Relaxed structures: NiPtBi2

Films of NiPtBi2 were cut with (10-10) or (11-20) faces. Each has the bulk's composition, and bare surfaces. The in-plane lattice was held at the bulk's, and all atoms relaxed.

NiPtBi2 (P-3m1), relaxed in r2SCAN+rVV10 (our DFT code):
{"group": "P-3m1", "cell": {"a": 4.257, "c": 5.31}, "sites": [["Bi", "2d", "1/3", "2/3", 0.2352], ["Ni", "1a", 0, 0, 0], ["Pt", "1b", 0, 0, 0.5]]}

NiPtBi2 (P-3m1), relaxed in vdW-DF-C09 (SIESTA):
{"group": "P-3m1", "cell": {"a": 4.309, "c": 5.285}, "sites": [["Bi", "2d", "1/3", "2/3", 0.2354], ["Ni", "1a", 0, 0, 0], ["Pt", "1b", 0, 0, 0.5]]}

The (10-10) surface of NiPtBi2 (P-3m1), 11.1 Å film, relaxed in r2SCAN (our DFT code):
12
Lattice="4.2792 0 0 0 5.3325 0 0 0 22.8413" pbc="T T F"
Bi 0 1.294 6.639
Ni 2.14 0.047 7.823
Pt 2.14 2.686 7.807
Bi 0 4.116 8.864
Bi 2.14 1.273 10.246
Ni 0 0 11.421
Pt 0 2.666 11.421
Bi 2.14 4.059 12.596
Bi 0 1.217 13.978
Pt 2.14 2.646 15.035
Ni 2.14 5.285 15.019
Bi 0 4.039 16.203

The (10-10) surface of NiPtBi2 (P-3m1), 11.1 Å film, relaxed in PBEsol (our DFT code):
12
Lattice="4.2614 0 0 0 5.2785 0 0 0 22.8413" pbc="T T F"
Bi 0 1.266 6.668
Ni 2.131 0.031 7.831
Pt 2.131 2.66 7.807
Bi 0 4.062 8.895
Bi 2.131 1.255 10.239
Ni 0 0 11.421
Pt 0 2.639 11.421
Bi 2.131 4.024 12.602
Bi 0 1.217 13.947
Pt 2.131 2.618 15.034
Ni 2.131 5.248 15.01
Bi 0 4.012 16.173

The (10-10) surface of NiPtBi2 (P-3m1), 11.1 Å film, relaxed in r2SCAN+rVV10 (our DFT code):
12
Lattice="4.2565 0 0 0 5.3101 0 0 0 22.8413" pbc="T T F"
Bi 0 1.281 6.651
Ni 2.128 0.042 7.835
Pt 2.128 2.674 7.823
Bi 0 4.097 8.885
Bi 2.128 1.263 10.248
Ni 0 0 11.421
Pt 0 2.655 11.421
Bi 2.128 4.047 12.593
Bi 0 1.213 13.957
Pt 2.128 2.636 15.018
Ni 2.128 5.269 15.006
Bi 0 4.029 16.19

The (10-10) surface of NiPtBi2 (P-3m1), 11.1 Å film, relaxed in vdW-DF-C09 (SIESTA):
12
Lattice="4.3093 0 0 0 5.2855 0 0 0 22.8413" pbc="T T F"
Bi 0 1.229 6.576
Pt 2.155 2.66 7.744
Ni 2.155 0.021 7.779
Bi 0 4.055 8.874
Bi 2.155 1.25 10.219
Ni 0 0 11.421
Pt 0 2.643 11.421
Bi 2.155 4.036 12.623
Bi 0 1.231 13.967
Pt 2.155 2.625 15.097
Ni 2.155 5.264 15.063
Bi 0 4.056 16.265

The (11-20) surface of NiPtBi2 (P-3m1), 10.7 Å film, relaxed in r2SCAN (our DFT code):
20
Lattice="5.3325 0 0 0 7.4118 0 0 0 21.5228" pbc="T T F"
Bi 4.09 1.363 6.462
Bi 1.243 6.048 6.462
Ni 0 3.706 6.832
Pt 2.666 3.706 6.842
Pt 2.666 0 8.517
Ni 0 0 8.557
Bi 1.216 2.374 8.685
Bi 4.116 5.038 8.685
Bi 4.033 1.184 10.761
Ni 0 3.706 10.761
Pt 2.666 3.706 10.761
Bi 1.3 6.228 10.761
Bi 1.216 2.374 12.837
Bi 4.116 5.038 12.837
Ni 0 0 12.966
Pt 2.666 0 13.006
Ni 0 3.706 14.691
Pt 2.666 3.706 14.681
Bi 4.09 1.363 15.061
Bi 1.243 6.048 15.061

The (11-20) surface of NiPtBi2 (P-3m1), 10.7 Å film, relaxed in PBEsol (our DFT code):
20
Lattice="5.2785 0 0 0 7.381 0 0 0 21.5228" pbc="T T F"
Bi 4.053 1.345 6.483
Bi 1.225 6.036 6.483
Ni 0 3.69 6.826
Pt 2.639 3.69 6.835
Pt 2.639 0 8.525
Ni 0 0 8.577
Bi 1.205 2.371 8.695
Bi 4.074 5.01 8.695
Bi 3.992 1.178 10.761
Ni 0 3.69 10.761
Pt 2.639 3.69 10.761
Bi 1.286 6.203 10.761
Bi 1.205 2.371 12.828
Bi 4.074 5.01 12.828
Ni 0 0 12.946
Pt 2.639 0 12.997
Ni 0 3.69 14.696
Pt 2.639 3.69 14.688
Bi 4.053 1.345 15.04
Bi 1.225 6.036 15.04

The (11-20) surface of NiPtBi2 (P-3m1), 10.7 Å film, relaxed in r2SCAN+rVV10 (our DFT code):
20
Lattice="5.3101 0 0 0 7.3724 0 0 0 21.5228" pbc="T T F"
Bi 4.075 1.346 6.474
Bi 1.235 6.026 6.474
Ni 0 3.686 6.835
Pt 2.655 3.686 6.853
Pt 2.655 0 8.532
Ni 0 0 8.575
Bi 1.207 2.365 8.695
Bi 4.103 5.007 8.695
Bi 4.018 1.18 10.761
Ni 0 3.686 10.761
Pt 2.655 3.686 10.761
Bi 1.292 6.193 10.761
Bi 1.207 2.365 12.828
Bi 4.103 5.007 12.828
Ni 0 0 12.948
Pt 2.655 0 12.991
Ni 0 3.686 14.688
Pt 2.655 3.686 14.67
Bi 4.075 1.346 15.049
Bi 1.235 6.026 15.049

The (11-20) surface of NiPtBi2 (P-3m1), 10.7 Å film, relaxed in vdW-DF-C09 (SIESTA):
20
Lattice="5.2855 0 0 0 7.4639 0 0 0 21.5228" pbc="T T F"
Bi 4.069 1.344 6.419
Bi 1.217 6.12 6.419
Ni 0 3.732 6.775
Pt 2.643 3.732 6.786
Pt 2.643 0 8.5
Ni 0 0 8.574
Bi 1.195 2.4 8.68
Bi 4.09 5.064 8.68
Bi 3.992 1.199 10.761
Ni 0 3.732 10.761
Pt 2.643 3.732 10.761
Bi 1.294 6.265 10.761
Bi 1.195 2.4 12.843
Bi 4.09 5.064 12.843
Ni 0 0 12.949
Pt 2.643 0 13.023
Ni 0 3.732 14.747
Pt 2.643 3.732 14.737
Bi 4.069 1.344 15.104
Bi 1.217 6.12 15.104
